Relaxed structures from a DFT study of Al on Ga's site at the coherent twin boundary on (111) in GaSb (F-43m)

They can include metastable forms and reference structures, such as a clean host or a free molecule. Learned potentials proposed many of the starting structures, and made any amorphous part.

A guest at one site (AlGa119Sb120), relaxed in r2SCAN:
240
Lattice="13.009 -7.5107 0 0 15.0215 0 0 0 35.4334" pbc="T T T"
Sb 6.504 -3.755 2.64
Sb 10.841 -3.756 2.64
Sb 0 0 2.641
Sb 4.336 0 2.641
Sb 8.672 0 2.64
Sb 2.168 3.755 2.641
Sb 6.504 3.755 2.641
Sb 10.841 3.755 2.641
Sb 0 7.511 2.64
Sb 4.336 7.511 2.64
Sb 8.673 7.511 2.64
Sb 2.168 11.266 2.641
Ga 8.673 -5.007 3.524
Ga 2.168 -1.252 3.525
Ga 6.505 -1.251 3.524
Ga 10.841 -1.251 3.524
Ga 0 2.504 3.525
Ga 4.337 2.504 3.525
Ga 8.673 2.503 3.524
Ga 2.169 6.259 3.524
Ga 6.505 6.259 3.524
Ga 10.841 6.259 3.525
Ga 0 10.015 3.525
Ga 4.337 10.014 3.524
Sb 8.672 -5.008 6.178
Sb 2.168 -1.252 6.178
Sb 6.505 -1.252 6.177
Sb 10.84 -1.252 6.177
Sb 0 2.504 6.178
Sb 4.336 2.503 6.178
Sb 8.672 2.503 6.177
Sb 2.168 6.259 6.177
Sb 6.504 6.259 6.177
Sb 10.84 6.259 6.178
Sb 0 10.014 6.178
Sb 4.336 10.014 6.177
Ga 10.841 -6.259 7.067
Ga 4.338 -2.504 7.064
Ga 8.673 -2.504 7.066
Ga 2.168 1.252 7.067
Ga 6.505 1.252 7.066
Ga 10.841 1.252 7.066
Ga 0 5.008 7.064
Ga 4.336 5.007 7.066
Ga 8.672 5.007 7.064
Ga 2.168 8.763 7.066
Ga 6.505 8.763 7.066
Ga 0 12.518 7.067
Sb 10.84 -6.259 9.739
Sb 4.338 -2.505 9.736
Sb 8.672 -2.504 9.739
Sb 2.168 1.251 9.739
Sb 6.504 1.251 9.739
Sb 10.84 1.251 9.739
Sb -0.001 5.009 9.736
Sb 4.335 5.007 9.739
Sb 8.67 5.005 9.736
Sb 2.168 8.762 9.739
Sb 6.504 8.762 9.739
Sb -0.001 12.517 9.739
Ga 13.008 -5.004 10.623
Ga 6.503 -1.253 10.627
Ga 10.839 -1.252 10.627
Ga 4.335 2.503 10.627
Ga 8.671 2.502 10.627
Ga 13.008 2.503 10.627
Ga 2.167 6.259 10.627
Ga 6.503 6.258 10.627
Ga 10.835 6.256 10.623
Ga 4.335 10.013 10.627
Ga 8.671 10.014 10.627
Ga 2.17 13.766 10.623
Sb 8.673 -5.008 13.279
Sb 2.178 -1.258 13.275
Sb 6.507 -1.253 13.279
Sb 10.84 -1.249 13.279
Sb 0 2.515 13.275
Sb 4.336 2.503 13.279
Sb 8.67 2.501 13.279
Sb 2.169 6.262 13.279
Sb 6.501 6.258 13.279
Sb 10.831 6.253 13.275
Sb 0 10.015 13.279
Sb 4.338 10.012 13.279
Ga 6.505 -3.756 14.163
Ga 10.839 -3.75 14.163
Al 0 0 14.163
Ga 4.341 -0.002 14.163
Ga 8.672 0 14.164
Ga 2.169 3.76 14.162
Ga 6.503 3.755 14.163
Ga 10.836 3.751 14.163
Ga -0.001 7.511 14.163
Ga 4.336 7.51 14.164
Ga 8.667 7.509 14.163
Ga 2.171 11.262 14.163
Sb 6.505 -3.756 16.818
Sb 10.841 -3.756 16.818
Sb 0 0 16.831
Sb 4.336 0 16.818
Sb 8.673 0 16.819
Sb 2.168 3.755 16.818
Sb 6.504 3.755 16.818
Sb 10.84 3.755 16.818
Sb 0 7.511 16.818
Sb 4.336 7.51 16.819
Sb 8.673 7.51 16.818
Sb 2.168 11.266 16.818
Ga 10.838 -6.259 17.708
Ga 4.336 -2.504 17.703
Ga 8.672 -2.504 17.703
Ga 2.169 1.252 17.708
Ga 6.503 1.251 17.703
Ga 10.84 1.252 17.703
Ga -0.001 5.007 17.703
Ga 4.335 5.006 17.703
Ga 8.672 5.006 17.703
Ga 2.168 8.762 17.703
Ga 6.504 8.762 17.703
Ga -0.001 12.515 17.708
Sb 10.839 -6.258 20.361
Sb 4.336 -2.504 20.358
Sb 8.672 -2.504 20.358
Sb 2.17 1.253 20.361
Sb 6.504 1.252 20.358
Sb 10.841 1.251 20.358
Sb 0 5.007 20.358
Sb 4.336 5.007 20.358
Sb 8.672 5.007 20.358
Sb 2.168 8.762 20.358
Sb 6.504 8.762 20.358
Sb 0 12.516 20.361
Ga 8.671 -5.007 21.244
Ga 2.168 -1.253 21.242
Ga 6.504 -1.252 21.242
Ga 10.84 -1.252 21.242
Ga -0.001 2.503 21.242
Ga 4.337 2.504 21.244
Ga 8.672 2.503 21.242
Ga 2.167 6.258 21.242
Ga 6.504 6.259 21.242
Ga 10.84 6.258 21.242
Ga -0.001 10.012 21.244
Ga 4.335 10.014 21.242
Sb 8.672 -5.007 23.897
Sb 2.168 -1.252 23.896
Sb 6.505 -1.252 23.896
Sb 10.841 -1.252 23.895
Sb 0 2.504 23.896
Sb 4.337 2.504 23.897
Sb 8.673 2.504 23.896
Sb 2.168 6.259 23.896
Sb 6.505 6.259 23.896
Sb 10.841 6.259 23.896
Sb 0 10.014 23.897
Sb 4.336 10.014 23.896
Ga 6.504 -3.756 24.785
Ga 10.84 -3.756 24.784
Ga -0.001 0 24.784
Ga 4.336 0 24.784
Ga 8.672 0 24.784
Ga 2.168 3.755 24.784
Ga 6.504 3.755 24.785
Ga 10.84 3.755 24.784
Ga -0.001 7.51 24.785
Ga 4.336 7.51 24.784
Ga 8.672 7.51 24.784
Ga 2.168 11.266 24.784
Sb 6.505 -3.755 27.457
Sb 10.841 -3.755 27.456
Sb 0.001 0 27.456
Sb 4.337 0 27.457
Sb 8.673 0 27.456
Sb 2.169 3.756 27.457
Sb 6.505 3.756 27.457
Sb 10.841 3.756 27.457
Sb 0.001 7.511 27.457
Sb 4.337 7.511 27.456
Sb 8.673 7.511 27.457
Sb 2.169 11.266 27.457
Ga 8.674 -5.006 28.344
Ga 2.169 -1.251 28.344
Ga 6.506 -1.251 28.345
Ga 10.842 -1.251 28.345
Ga 0.001 2.504 28.344
Ga 4.338 2.504 28.344
Ga 8.674 2.504 28.345
Ga 2.17 6.26 28.345
Ga 6.506 6.26 28.345
Ga 10.842 6.26 28.344
Ga 0.001 10.015 28.344
Ga 4.338 10.015 28.345
Sb 8.673 -5.007 30.996
Sb 2.168 -1.252 30.996
Sb 6.504 -1.252 30.996
Sb 10.841 -1.252 30.996
Sb 0 2.503 30.996
Sb 4.336 2.503 30.996
Sb 8.673 2.503 30.996
Sb 2.168 6.259 30.996
Sb 6.504 6.259 30.996
Sb 10.841 6.259 30.996
Sb 0 10.014 30.996
Sb 4.336 10.014 30.996
Ga 10.841 -6.259 31.88
Ga 4.337 -2.503 31.88
Ga 8.673 -2.504 31.88
Ga 2.169 1.252 31.88
Ga 6.505 1.252 31.88
Ga 10.841 1.252 31.88
Ga 0 5.007 31.88
Ga 4.337 5.007 31.88
Ga 8.673 5.007 31.88
Ga 2.169 8.763 31.88
Ga 6.505 8.763 31.88
Ga 0 12.518 31.88
Sb 10.841 -6.259 34.535
Sb 4.336 -2.504 34.535
Sb 8.673 -2.504 34.535
Sb 2.168 1.252 34.535
Sb 6.504 1.252 34.535
Sb 10.841 1.252 34.535
Sb 0 5.007 34.535
Sb 4.336 5.007 34.535
Sb 8.673 5.007 34.535
Sb 2.168 8.763 34.535
Sb 6.504 8.762 34.535
Sb 0 12.518 34.535
Ga 6.505 -3.755 35.419
Ga 10.841 -3.755 35.419
Ga 0 0 35.419
Ga 4.337 0 35.419
Ga 8.673 0 35.418
Ga 2.169 3.756 35.419
Ga 6.505 3.756 35.419
Ga 10.841 3.756 35.419
Ga 0 7.511 35.419
Ga 4.337 7.511 35.419
Ga 8.673 7.511 35.419
Ga 2.169 11.266 35.419

A guest at one site (AlGa119Sb120), relaxed in r2SCAN:
240
Lattice="13.009 -7.5107 0 0 15.0215 0 0 0 35.4334" pbc="T T T"
Sb 6.504 -3.755 2.641
Sb 10.841 -3.755 2.641
Sb 4.336 0 2.641
Sb 8.673 0 2.641
Sb 2.168 3.755 2.641
Sb 6.505 3.756 2.641
Sb 10.841 3.756 2.641
Sb 0 7.511 2.641
Sb 4.337 7.511 2.641
Sb 8.673 7.511 2.641
Sb 2.168 11.266 2.64
Sb 0 0 2.653
Ga 8.673 -5.006 3.525
Ga 2.171 -1.252 3.53
Ga 6.505 -1.251 3.525
Ga 10.842 -1.252 3.525
Ga 0.001 2.506 3.53
Ga 4.337 2.504 3.525
Ga 8.674 2.504 3.525
Ga 2.169 6.259 3.525
Ga 6.506 6.26 3.525
Ga 10.84 6.259 3.53
Ga 0.001 10.014 3.525
Ga 4.337 10.015 3.525
Sb 8.672 -5.007 6.178
Sb 2.17 -1.253 6.181
Sb 6.505 -1.252 6.178
Sb 10.841 -1.251 6.179
Sb 0 2.506 6.181
Sb 4.336 2.504 6.178
Sb 8.672 2.504 6.178
Sb 2.168 6.259 6.178
Sb 6.504 6.259 6.179
Sb 10.839 6.258 6.182
Sb 0 10.014 6.178
Sb 4.336 10.014 6.178
Ga 10.841 -6.258 7.068
Ga 4.338 -2.504 7.069
Ga 8.673 -2.503 7.067
Ga 2.169 1.252 7.067
Ga 6.505 1.252 7.067
Ga 10.841 1.252 7.067
Ga 0.001 5.009 7.069
Ga 4.337 5.008 7.067
Ga 8.672 5.007 7.069
Ga 2.169 8.763 7.067
Ga 6.505 8.763 7.067
Ga 0.001 12.518 7.067
Sb 10.84 -6.259 9.74
Sb 4.336 -2.504 9.741
Sb 8.672 -2.504 9.739
Sb 2.168 1.252 9.74
Sb 6.504 1.251 9.739
Sb 10.84 1.252 9.739
Sb -0.001 5.007 9.741
Sb 4.336 5.007 9.739
Sb 8.672 5.006 9.741
Sb 2.168 8.762 9.739
Sb 6.504 8.762 9.739
Sb -0.001 12.517 9.74
Ga 8.671 -5.008 10.628
Ga 2.167 -1.253 10.627
Ga 6.504 -1.252 10.628
Ga 10.839 -1.252 10.628
Ga -0.001 2.503 10.628
Ga 4.335 2.503 10.628
Ga 8.671 2.503 10.628
Ga 2.167 6.259 10.628
Ga 6.503 6.258 10.628
Ga 10.84 6.258 10.628
Ga -0.001 10.014 10.628
Ga 4.335 10.013 10.628
Sb 8.673 -5.007 13.28
Sb 2.168 -1.252 13.279
Sb 6.505 -1.252 13.28
Sb 10.841 -1.252 13.28
Sb 0 2.504 13.279
Sb 4.337 2.504 13.279
Sb 8.673 2.503 13.28
Sb 2.168 6.259 13.28
Sb 6.505 6.259 13.28
Sb 10.841 6.259 13.279
Sb 0 10.014 13.279
Sb 4.337 10.014 13.28
Ga 6.504 -3.756 14.163
Ga 10.84 -3.756 14.163
Ga 0 0 14.163
Ga 4.336 0 14.163
Ga 8.672 0 14.164
Ga 2.168 3.755 14.163
Ga 6.504 3.755 14.163
Ga 10.84 3.755 14.163
Ga 0 7.51 14.163
Ga 4.336 7.51 14.164
Ga 8.672 7.51 14.163
Ga 2.168 11.266 14.163
Sb 6.505 -3.755 16.818
Sb 10.841 -3.756 16.818
Sb 0 0 16.818
Sb 4.336 0 16.818
Sb 8.673 0 16.818
Sb 2.168 3.755 16.818
Sb 6.505 3.755 16.818
Sb 10.841 3.755 16.818
Sb 0 7.511 16.818
Sb 4.337 7.511 16.818
Sb 8.673 7.511 16.818
Sb 2.168 11.266 16.818
Ga 10.84 -6.259 17.702
Ga 4.336 -2.504 17.702
Ga 8.672 -2.504 17.702
Ga 2.168 1.251 17.702
Ga 6.504 1.251 17.702
Ga 10.841 1.251 17.702
Ga 0 5.007 17.702
Ga 4.336 5.007 17.702
Ga 8.672 5.007 17.702
Ga 2.168 8.762 17.702
Ga 6.504 8.762 17.702
Ga 0 12.517 17.702
Sb 10.841 -6.259 20.357
Sb 4.337 -2.504 20.357
Sb 8.673 -2.504 20.357
Sb 2.168 1.252 20.357
Sb 6.505 1.252 20.357
Sb 10.841 1.252 20.357
Sb 0 5.007 20.357
Sb 4.337 5.007 20.357
Sb 8.673 5.007 20.357
Sb 2.168 8.762 20.357
Sb 6.505 8.762 20.357
Sb 0 12.518 20.357
Ga 8.672 -5.008 21.241
Ga 2.168 -1.252 21.241
Ga 6.504 -1.252 21.241
Ga 10.84 -1.252 21.241
Ga 0 2.503 21.241
Ga 4.336 2.503 21.241
Ga 8.672 2.503 21.241
Ga 2.168 6.258 21.241
Ga 6.504 6.259 21.241
Ga 10.841 6.258 21.241
Ga 0 10.014 21.241
Ga 4.336 10.014 21.241
Sb 8.673 -5.007 23.894
Sb 2.169 -1.252 23.894
Sb 6.505 -1.252 23.894
Sb 10.841 -1.252 23.894
Sb 0 2.503 23.894
Sb 4.337 2.504 23.894
Sb 8.673 2.503 23.894
Sb 2.169 6.259 23.894
Sb 6.505 6.259 23.894
Sb 10.841 6.259 23.894
Sb 0 10.014 23.894
Sb 4.337 10.014 23.894
Ga 6.504 -3.756 24.782
Ga 10.841 -3.756 24.783
Ga 0 -0.001 24.783
Ga 4.336 -0.001 24.783
Ga 8.672 -0.001 24.783
Ga 2.168 3.755 24.783
Ga 6.505 3.755 24.782
Ga 10.841 3.755 24.783
Ga 0 7.51 24.782
Ga 4.336 7.51 24.783
Ga 8.673 7.51 24.783
Ga 2.168 11.266 24.783
Sb 6.505 -3.754 27.454
Sb 10.842 -3.755 27.455
Sb 0.001 0 27.455
Sb 4.337 0 27.455
Sb 8.674 0 27.455
Sb 2.169 3.756 27.455
Sb 6.506 3.756 27.454
Sb 10.842 3.756 27.455
Sb 0.001 7.51 27.454
Sb 4.337 7.511 27.455
Sb 8.674 7.511 27.455
Sb 2.169 11.267 27.455
Ga 8.673 -5.006 28.341
Ga 2.17 -1.251 28.344
Ga 6.506 -1.251 28.343
Ga 10.842 -1.251 28.343
Ga 0.002 2.504 28.344
Ga 4.339 2.505 28.341
Ga 8.674 2.504 28.343
Ga 2.17 6.259 28.343
Ga 6.506 6.26 28.343
Ga 10.842 6.26 28.344
Ga 0.002 10.014 28.341
Ga 4.338 10.015 28.343
Sb 8.671 -5.006 30.992
Sb 2.168 -1.252 30.996
Sb 6.505 -1.252 30.995
Sb 10.841 -1.252 30.995
Sb 0 2.504 30.996
Sb 4.339 2.505 30.992
Sb 8.673 2.504 30.995
Sb 2.168 6.259 30.995
Sb 6.505 6.259 30.995
Sb 10.841 6.259 30.995
Sb 0 10.012 30.992
Sb 4.336 10.014 30.995
Ga 10.838 -6.257 31.876
Ga 4.337 -2.503 31.879
Ga 8.673 -2.503 31.879
Ga 2.173 1.254 31.875
Ga 6.506 1.252 31.879
Ga 10.841 1.252 31.879
Ga 0.001 5.008 31.879
Ga 4.337 5.008 31.879
Ga 8.673 5.007 31.879
Ga 2.169 8.762 31.879
Ga 6.505 8.763 31.879
Ga 0.001 12.514 31.875
Sb 10.831 -6.253 34.53
Sb 4.336 -2.503 34.534
Sb 8.671 -2.501 34.534
Sb 10.84 1.249 34.534
Sb 2.179 1.258 34.53
Sb 6.508 1.253 34.534
Sb 0 5.007 34.534
Sb 4.339 5.009 34.534
Sb 8.673 5.007 34.534
Sb 2.169 8.76 34.534
Sb 6.502 8.764 34.534
Sb 0 12.506 34.53
Ga 6.505 -3.755 35.419
Ga 10.838 -3.751 35.418
Al 0.001 0 35.419
Ga 4.342 0.002 35.418
Ga 8.674 0.001 35.42
Ga 2.173 3.76 35.419
Ga 6.506 3.756 35.419
Ga 10.84 3.751 35.419
Ga 0.001 7.51 35.419
Ga 4.337 7.511 35.42
Ga 8.668 7.512 35.418
Ga 2.171 11.261 35.418
